Relaxed structures from a DFT study of the bcc W(001) / 8.3 F atoms per nm² / bcc W(001) junction

They can include metastable forms and reference structures, such as a clean host or a free molecule. Learned potentials proposed many of the starting structures, and made any amorphous part.

The stack (F5W86), relaxed in r2SCAN under constraints:
91
Lattice="7.0861 0 0 2.8344 8.5033 0 0 0 36" pbc="T T F"
W 4.96 0.709 6.5
W 0.709 2.126 6.5
W 3.543 3.543 6.5
W 6.377 4.96 6.5
W 2.126 6.377 6.5
W 4.96 7.795 6.5
W 0 0 8.084
W 2.834 1.417 8.084
W 5.669 2.834 8.084
W 1.417 4.252 8.084
W 4.252 5.669 8.084
W 7.086 7.086 8.084
W 4.96 0.709 9.669
W 0.709 2.126 9.669
W 3.543 3.543 9.669
W 6.377 4.96 9.669
W 2.126 6.377 9.669
W 4.96 7.795 9.669
W 7.082 0.003 11.228
W 2.833 1.408 11.249
W 4.255 5.661 11.211
W 7.089 7.082 11.225
W 5.665 2.828 11.264
W 1.419 4.251 11.251
W 4.971 0.684 12.847
W 0.716 2.146 12.84
W 3.543 3.532 12.844
W 6.362 4.972 12.836
W 9.202 6.361 12.834
W 4.97 7.794 12.844
W 0.084 0.038 14.304
W 4.221 5.604 14.26
W 7.03 7.059 14.32
W 2.852 1.414 14.473
W 5.664 2.814 14.469
W 8.484 4.258 14.475
W 4.966 0.79 16.038
W 0.731 2.147 16.006
F 9.174 7.636 15.998
W 3.552 3.52 16.053
W 6.408 4.863 16.054
F 4.329 5.62 16.34
F 6.863 6.897 16.38
F 4.79 7.757 17.277
F 2.243 6.018 17.376
W 2.876 1.437 17.581
W 8.464 4.191 17.648
W 7.123 0.122 17.735
W 5.679 2.822 17.661
W 4.966 0.679 19.202
W 0.713 2.107 19.228
W 3.549 3.506 19.213
W 6.366 4.902 19.259
W 9.198 6.342 19.36
W 4.959 7.818 19.362
W 2.838 1.401 20.808
W 5.67 2.821 20.806
W 8.499 4.248 20.813
W 4.247 5.657 20.794
W 7.087 7.068 20.795
W 2.84 8.485 20.834
W 4.957 0.695 22.408
W 0.711 2.115 22.401
W 3.546 3.541 22.407
W 6.382 4.949 22.422
W 2.126 6.367 22.431
W 4.957 7.781 22.432
W 2.838 1.405 23.984
W 5.669 2.82 23.985
W 1.418 4.233 23.989
W 4.252 5.653 23.984
W 7.088 7.073 23.984
W 2.837 8.494 23.993
W 4.962 0.696 25.569
W 0.71 2.113 25.569
W 3.544 3.53 25.569
W 6.379 4.947 25.569
W 2.127 6.365 25.569
W 4.962 7.782 25.569
W 2.836 1.404 27.153
W 5.67 2.822 27.153
W 1.419 4.239 27.153
W 4.253 5.656 27.153
W 7.088 7.073 27.153
W 2.836 8.49 27.153
W 4.962 0.696 28.738
W 0.71 2.113 28.738
W 3.544 3.53 28.738
W 6.379 4.947 28.738
W 2.127 6.365 28.738
W 4.962 7.782 28.738

The stack (F5W84), relaxed in r2SCAN under constraints:
89
Lattice="7.0861 0 0 2.8344 8.5033 0 0 0 36" pbc="T T F"
W 4.96 0.709 6.5
W 0.709 2.126 6.5
W 3.543 3.543 6.5
W 6.377 4.96 6.5
W 2.126 6.377 6.5
W 4.96 7.795 6.5
W 0 0 8.084
W 2.834 1.417 8.084
W 5.669 2.834 8.084
W 1.417 4.252 8.084
W 4.252 5.669 8.084
W 7.086 7.086 8.084
W 4.96 0.709 9.669
W 0.709 2.126 9.669
W 3.543 3.543 9.669
W 6.377 4.96 9.669
W 2.126 6.377 9.669
W 4.96 7.795 9.669
W 0.004 0.003 11.244
W 2.833 1.418 11.245
W 5.67 2.834 11.243
W 8.499 4.25 11.243
W 4.252 5.67 11.252
W 7.086 7.086 11.252
W 4.956 0.709 12.821
W 0.709 2.126 12.822
W 3.545 3.546 12.821
W 6.377 4.956 12.828
W 9.21 6.377 12.837
W 4.961 7.796 12.826
W 7.064 0.009 14.409
W 2.828 1.401 14.377
W 5.668 2.848 14.378
W 1.445 4.232 14.412
W 4.262 5.681 14.409
W 7.072 7.078 14.406
W 4.981 0.692 15.914
W 3.576 3.553 15.894
W 6.404 4.941 15.954
W 9.201 6.37 15.995
W 4.942 7.835 15.955
F 1.509 0.597 17.503
F 6.054 1.41 17.506
F 3.722 2.221 17.505
F 7.073 3.713 17.511
W 4.216 5.682 17.504
W 7.107 7.063 17.495
F 1.76 2.654 19.028
W 6.36 4.949 19.01
W 9.182 6.401 19.004
W 4.917 7.8 19.026
W 4.943 0.703 19.08
W 3.598 3.643 19.078
W 7.005 0.01 20.598
W 2.749 1.381 20.618
W 5.605 2.85 20.626
W 8.445 4.228 20.58
W 4.214 5.693 20.606
W 7.028 7.08 20.586
W 4.891 0.707 22.183
W 7.717 2.115 22.201
W 3.481 3.545 22.168
W 6.328 4.957 22.167
W 9.152 6.382 22.167
W 4.911 7.803 22.173
W 7.025 7.086 23.749
W 7.03 -0.001 23.76
W 2.775 1.419 23.75
W 5.606 2.836 23.76
W 8.44 4.253 23.753
W 4.192 5.668 23.751
W 4.898 0.708 25.332
W 7.733 2.125 25.332
W 3.481 3.543 25.332
W 6.315 4.96 25.332
W 9.15 6.377 25.332
W 4.898 7.794 25.332
W 7.024 0 26.917
W 2.772 1.417 26.917
W 5.607 2.834 26.917
W 8.441 4.251 26.917
W 4.19 5.668 26.917
W 7.024 7.086 26.917
W 4.898 0.708 28.501
W 7.733 2.125 28.501
W 3.481 3.543 28.501
W 6.315 4.96 28.501
W 9.15 6.377 28.501
W 4.898 7.794 28.501

One of the parted halves (F3W46), relaxed in r2SCAN with the first 18 atoms held:
49
Lattice="7.0861 0 0 2.8344 8.5033 0 0 0 36" pbc="T T F"
W 4.963 0.719 25.503
W 0.711 2.136 25.503
W 3.546 3.553 25.503
W 6.38 4.97 25.503
W 2.128 6.388 25.503
W 4.963 7.805 25.503
W 0.003 0.01 27.088
W 2.837 1.427 27.088
W 5.672 2.845 27.088
W 1.42 4.262 27.088
W 4.254 5.679 27.088
W 7.089 7.096 27.088
W 4.963 0.719 28.672
W 0.711 2.136 28.672
W 3.546 3.553 28.672
W 6.38 4.97 28.672
W 2.128 6.388 28.672
W 4.963 7.805 28.672
F 7.18 0.325 15.846
F 4.256 5.578 15.833
F 1.343 3.987 15.857
W 7.096 0.045 17.681
W 1.414 4.202 17.702
W 4.264 5.719 17.691
W 7.096 7.091 17.841
W 6.394 4.971 19.146
W 4.998 0.657 19.213
W 7.797 2.136 19.186
W 3.517 3.617 19.209
W 9.213 6.386 19.162
W 4.957 7.811 19.157
W 2.845 1.432 20.745
W 5.667 2.838 20.735
W 7.084 0.011 20.786
W 1.433 4.261 20.788
W 4.256 5.678 20.783
W 7.088 7.096 20.802
W 0.713 2.136 22.341
W 6.375 4.959 22.339
W 2.13 6.387 22.344
W 4.972 7.816 22.343
W 4.969 0.726 22.357
W 3.543 3.547 22.357
W 7.088 0.01 23.928
W 2.838 1.428 23.918
W 5.672 2.846 23.918
W 1.421 4.264 23.929
W 4.258 5.681 23.929
W 7.088 7.095 23.935

One of the parted halves (F4W40), relaxed in r2SCAN with the first 18 atoms held:
44
Lattice="7.0861 0 0 2.8344 8.5033 0 0 0 36" pbc="T T F"
W 4.96 0.709 6.5
W 0.709 2.126 6.5
W 3.543 3.543 6.5
W 6.377 4.96 6.5
W 2.126 6.377 6.5
W 4.96 7.795 6.5
W 0 0 8.084
W 2.834 1.417 8.084
W 5.669 2.834 8.084
W 1.417 4.252 8.084
W 4.252 5.669 8.084
W 7.086 7.086 8.084
W 4.96 0.709 9.669
W 0.709 2.126 9.669
W 3.543 3.543 9.669
W 6.377 4.96 9.669
W 2.126 6.377 9.669
W 4.96 7.795 9.669
W 2.837 1.426 11.233
W 1.415 4.243 11.233
W 7.086 7.086 11.25
W 0.007 0.01 11.25
W 5.669 2.835 11.251
W 4.245 5.659 11.25
W 4.951 0.709 12.804
W 0.716 2.132 12.842
W 3.536 3.537 12.842
W 6.387 4.96 12.804
W 2.126 6.376 12.803
W 4.96 7.796 12.803
W 2.874 1.362 14.381
W 5.669 2.834 14.402
W 8.464 4.307 14.38
W 4.26 5.672 14.442
W 7.086 7.087 14.438
W 9.913 8.501 14.443
W 4.985 0.764 15.892
W 6.352 4.906 15.892
W 9.196 6.357 15.874
W 4.976 7.817 15.875
F 5.102 1.064 17.714
F 6.234 4.609 17.714
F 2.14 6.193 17.723
F 4.948 7.989 17.723

One of the parted halves (FW46), relaxed in r2SCAN with the first 18 atoms held:
47
Lattice="7.0861 0 0 2.8344 8.5033 0 0 0 36" pbc="T T F"
W 4.963 0.719 25.503
W 0.711 2.136 25.503
W 3.546 3.553 25.503
W 6.38 4.97 25.503
W 2.128 6.388 25.503
W 4.963 7.805 25.503
W 0.003 0.01 27.088
W 2.837 1.427 27.088
W 5.672 2.845 27.088
W 1.42 4.262 27.088
W 4.254 5.679 27.088
W 7.089 7.096 27.088
W 4.963 0.719 28.672
W 0.711 2.136 28.672
W 3.546 3.553 28.672
W 6.38 4.97 28.672
W 2.128 6.388 28.672
W 4.963 7.805 28.672
F 7.075 0.25 15.817
W 7.061 0.035 17.684
W 1.445 4.269 17.808
W 4.263 5.733 17.817
W 7.06 7.015 17.821
W 4.987 0.663 19.205
W 7.794 2.129 19.168
W 3.524 3.606 19.206
W 6.373 4.948 19.163
W 9.206 6.384 19.175
W 4.945 7.817 19.158
W 2.839 1.436 20.733
W 5.659 2.829 20.733
W 7.079 0.016 20.785
W 1.424 4.254 20.796
W 4.251 5.676 20.789
W 7.084 7.097 20.79
W 7.795 2.134 22.338
W 6.371 4.955 22.343
W 9.211 6.387 22.348
W 4.966 7.817 22.342
W 4.965 0.726 22.358
W 3.539 3.543 22.359
W 7.087 0.008 23.932
W 2.837 1.426 23.92
W 5.67 2.843 23.92
W 1.42 4.263 23.933
W 4.255 5.68 23.934
W 7.084 7.093 23.933

One of the parted halves (F3W40), relaxed in r2SCAN with the first 18 atoms held:
43
Lattice="7.0861 0 0 2.8344 8.5033 0 0 0 36" pbc="T T F"
W 4.96 0.709 6.5
W 0.709 2.126 6.5
W 3.543 3.543 6.5
W 6.377 4.96 6.5
W 2.126 6.377 6.5
W 4.96 7.795 6.5
W 0 0 8.084
W 2.834 1.417 8.084
W 5.669 2.834 8.084
W 1.417 4.252 8.084
W 4.252 5.669 8.084
W 7.086 7.086 8.084
W 4.96 0.709 9.669
W 0.709 2.126 9.669
W 3.543 3.543 9.669
W 6.377 4.96 9.669
W 2.126 6.377 9.669
W 4.96 7.795 9.669
W 2.837 1.427 11.236
W 1.415 4.244 11.235
W 4.247 5.658 11.249
W 0.007 0.011 11.254
W 5.669 2.834 11.254
W 7.087 7.087 11.252
W 4.951 0.712 12.806
W 3.54 3.537 12.842
W 6.384 4.957 12.807
W 2.13 6.374 12.792
W 4.962 7.798 12.808
W 0.716 2.134 12.851
W 2.866 1.355 14.394
W 5.675 2.832 14.411
W 8.475 4.311 14.386
W 4.266 5.664 14.439
W 7.088 7.087 14.436
W 7.076 -0.001 14.452
W 9.21 6.378 15.749
W 4.966 0.766 15.89
W 6.387 4.928 15.906
W 4.947 7.77 15.899
F 5.033 0.996 17.734
F 6.297 4.663 17.744
F 4.962 7.913 17.757

One of the parted halves (F2W46), relaxed in r2SCAN with the first 18 atoms held:
48
Lattice="7.0861 0 0 2.8344 8.5033 0 0 0 36" pbc="T T F"
W 4.963 0.719 25.503
W 0.711 2.136 25.503
W 3.546 3.553 25.503
W 6.38 4.97 25.503
W 2.128 6.388 25.503
W 4.963 7.805 25.503
W 0.003 0.01 27.088
W 2.837 1.427 27.088
W 5.672 2.845 27.088
W 1.42 4.262 27.088
W 4.254 5.679 27.088
W 7.089 7.096 27.088
W 4.963 0.719 28.672
W 0.711 2.136 28.672
W 3.546 3.553 28.672
W 6.38 4.97 28.672
W 2.128 6.388 28.672
W 4.963 7.805 28.672
F 7.091 0.265 15.827
F 1.419 4.006 15.828
W 7.066 0.048 17.684
W 1.445 4.224 17.684
W 4.259 5.724 17.83
W 7.086 7.052 17.83
W 6.389 4.963 19.147
W 4.956 7.813 19.147
W 4.993 0.665 19.208
W 0.712 2.136 19.177
W 3.517 3.607 19.208
W 2.129 6.388 19.175
W 2.843 1.436 20.736
W 5.666 2.836 20.736
W 7.082 0.013 20.788
W 1.427 4.259 20.788
W 4.258 5.677 20.794
W 7.087 7.098 20.794
W 0.712 2.136 22.339
W 6.374 4.958 22.34
W 2.129 6.388 22.346
W 4.969 7.818 22.34
W 4.968 0.727 22.358
W 3.541 3.545 22.358
W 7.087 0.009 23.93
W 2.838 1.427 23.92
W 5.671 2.845 23.92
W 1.422 4.263 23.93
W 4.258 5.68 23.934
W 7.086 7.095 23.934

One of the parted halves (F2W40), relaxed in r2SCAN with the first 18 atoms held:
42
Lattice="7.0861 0 0 2.8344 8.5033 0 0 0 36" pbc="T T F"
W 4.96 0.709 6.5
W 0.709 2.126 6.5
W 3.543 3.543 6.5
W 6.377 4.96 6.5
W 2.126 6.377 6.5
W 4.96 7.795 6.5
W 0 0 8.084
W 2.834 1.417 8.084
W 5.669 2.834 8.084
W 1.417 4.252 8.084
W 4.252 5.669 8.084
W 7.086 7.086 8.084
W 4.96 0.709 9.669
W 0.709 2.126 9.669
W 3.543 3.543 9.669
W 6.377 4.96 9.669
W 2.126 6.377 9.669
W 4.96 7.795 9.669
W 2.837 1.427 11.237
W 1.414 4.242 11.237
W 0.005 0.012 11.254
W 5.669 2.835 11.258
W 4.246 5.657 11.254
W 7.086 7.086 11.251
W 4.954 0.714 12.807
W 0.712 2.135 12.849
W 3.539 3.535 12.849
W 6.383 4.955 12.807
W 2.127 6.373 12.798
W 4.959 7.8 12.798
W 2.86 1.364 14.393
W 5.668 2.834 14.417
W 8.477 4.305 14.393
W 7.086 7.086 14.425
W 7.075 0.005 14.453
W 4.262 5.664 14.452
W 2.134 6.399 15.761
W 4.95 7.775 15.761
W 4.931 0.749 15.906
W 6.404 4.921 15.905
F 4.985 0.975 17.761
F 6.347 4.701 17.761

One of the parted halves (F3W46), relaxed in r2SCAN with the first 18 atoms held:
49
Lattice="7.0861 0 0 2.8344 8.5033 0 0 0 36" pbc="T T F"
W 4.963 0.719 25.503
W 0.711 2.136 25.503
W 3.546 3.553 25.503
W 6.38 4.97 25.503
W 2.128 6.388 25.503
W 4.963 7.805 25.503
W 0.003 0.01 27.088
W 2.837 1.427 27.088
W 5.672 2.845 27.088
W 1.42 4.262 27.088
W 4.254 5.679 27.088
W 7.089 7.096 27.088
W 4.963 0.719 28.672
W 0.711 2.136 28.672
W 3.546 3.553 28.672
W 6.38 4.97 28.672
W 2.128 6.388 28.672
W 4.963 7.805 28.672
F 1.348 3.96 15.843
F 7.112 7.189 15.833
F 7.16 0.278 15.855
W 7.095 0.067 17.702
W 1.418 4.228 17.682
W 7.084 7.052 17.691
W 4.252 5.686 17.841
W 4.951 7.803 19.146
W 4.994 0.654 19.208
W 0.714 2.134 19.186
W 3.513 3.613 19.211
W 6.388 4.963 19.158
W 2.132 6.387 19.162
W 2.843 1.433 20.734
W 5.666 2.839 20.745
W 7.078 0.01 20.787
W 1.426 4.259 20.786
W 4.257 5.678 20.802
W 7.089 7.096 20.782
W 7.797 2.135 22.341
W 6.373 4.958 22.343
W 2.129 6.387 22.343
W 4.97 7.815 22.339
W 4.966 0.725 22.357
W 3.541 3.545 22.357
W 0.002 0.008 23.929
W 2.838 1.425 23.918
W 5.671 2.843 23.918
W 1.422 4.262 23.928
W 4.256 5.68 23.935
W 7.086 7.094 23.929

One of the parted halves (F3W41), relaxed in r2SCAN with the first 18 atoms held:
44
Lattice="7.0861 0 0 2.8344 8.5033 0 0 0 36" pbc="T T F"
W 4.96 0.709 6.5
W 0.709 2.126 6.5
W 3.543 3.543 6.5
W 6.377 4.96 6.5
W 2.126 6.377 6.5
W 4.96 7.795 6.5
W 0 0 8.084
W 2.834 1.417 8.084
W 5.669 2.834 8.084
W 1.417 4.252 8.084
W 4.252 5.669 8.084
W 7.086 7.086 8.084
W 4.96 0.709 9.669
W 0.709 2.126 9.669
W 3.543 3.543 9.669
W 6.377 4.96 9.669
W 2.126 6.377 9.669
W 4.96 7.795 9.669
W 2.836 1.424 11.243
W 4.251 5.665 11.244
W 0.001 0.003 11.256
W 5.666 2.836 11.252
W 1.417 4.25 11.25
W 7.087 7.084 11.253
W 4.956 0.715 12.803
W 7.776 2.137 12.81
W 3.544 3.549 12.821
W 6.381 4.944 12.813
W 2.142 6.372 12.787
W 4.96 7.792 12.814
W 2.809 1.427 14.398
W 5.656 2.834 14.448
W 1.425 4.251 14.439
W 4.267 5.677 14.444
W 7.106 7.067 14.404
W 7.081 0.001 14.453
W 4.833 0.679 15.85
W 2.191 6.382 15.775
W 7.756 2.133 15.905
W 6.4 4.955 15.924
W 5.002 7.79 15.857
F 3.567 0.015 17.354
F 0.848 2.087 17.77
F 6.288 5.007 17.791

One of the parted halves (F2W45), relaxed in r2SCAN with the first 18 atoms held:
47
Lattice="7.0861 0 0 2.8344 8.5033 0 0 0 36" pbc="T T F"
W 4.963 0.719 25.503
W 0.711 2.136 25.503
W 3.546 3.553 25.503
W 6.38 4.97 25.503
W 2.128 6.388 25.503
W 4.963 7.805 25.503
W 0.003 0.01 27.088
W 2.837 1.427 27.088
W 5.672 2.845 27.088
W 1.42 4.262 27.088
W 4.254 5.679 27.088
W 7.089 7.096 27.088
W 4.963 0.719 28.672
W 0.711 2.136 28.672
W 3.546 3.553 28.672
W 6.38 4.97 28.672
W 2.128 6.388 28.672
W 4.963 7.805 28.672
F 8.408 3.973 15.849
F 7.188 7.385 15.849
W 1.447 4.276 17.688
W 7.062 7.082 17.688
W 4.255 5.679 17.841
W 3.546 3.627 19.21
W 6.389 4.968 19.159
W 9.206 6.39 19.16
W 4.963 7.731 19.209
W 4.889 0.6 19.278
W 0.785 2.254 19.278
W 7.08 0.022 20.734
W 2.837 1.427 20.729
W 5.68 2.833 20.734
W 1.433 4.268 20.774
W 4.254 5.679 20.806
W 7.075 7.09 20.774
W 6.372 4.954 22.345
W 2.137 6.404 22.345
W 4.968 0.72 22.361
W 7.792 2.134 22.361
W 3.548 3.542 22.356
W 4.961 7.815 22.356
W 7.086 0.011 23.918
W 2.837 1.427 23.916
W 5.674 2.844 23.918
W 1.422 4.263 23.924
W 4.254 5.679 23.936
W 7.086 7.095 23.924
